Relaxed crystal structures

AuScO2 (R-3m), relaxed in HSE06:
{"group": "R-3m", "cell": {"a": 3.246, "c": 18.157}, "sites": [["Au", "3a", 0, 0, 0], ["Sc", "3b", 0, 0, 0.5], ["O", "6c", 0, 0, 0.1122]]}

CuAlS2 (R-3m), relaxed in HSE06:
{"group": "R-3m", "cell": {"a": 3.541, "c": 20.573}, "sites": [["Cu", "3a", 0, 0, 0], ["Al", "3b", 0, 0, 0.5], ["S", "6c", 0, 0, 0.1046]]}

AuAlS2 (R-3m), relaxed in HSE06:
{"group": "R-3m", "cell": {"a": 3.549, "c": 21.399}, "sites": [["Au", "3a", 0, 0, 0], ["Al", "3b", 0, 0, 0.5], ["S", "6c", 0, 0, 0.1076]]}

CuScS2 (R-3m), relaxed in HSE06:
{"group": "R-3m", "cell": {"a": 3.806, "c": 21.03}, "sites": [["Cu", "3a", 0, 0, 0], ["Sc", "3b", 0, 0, 0.5], ["S", "6c", 0, 0, 0.1019]]}
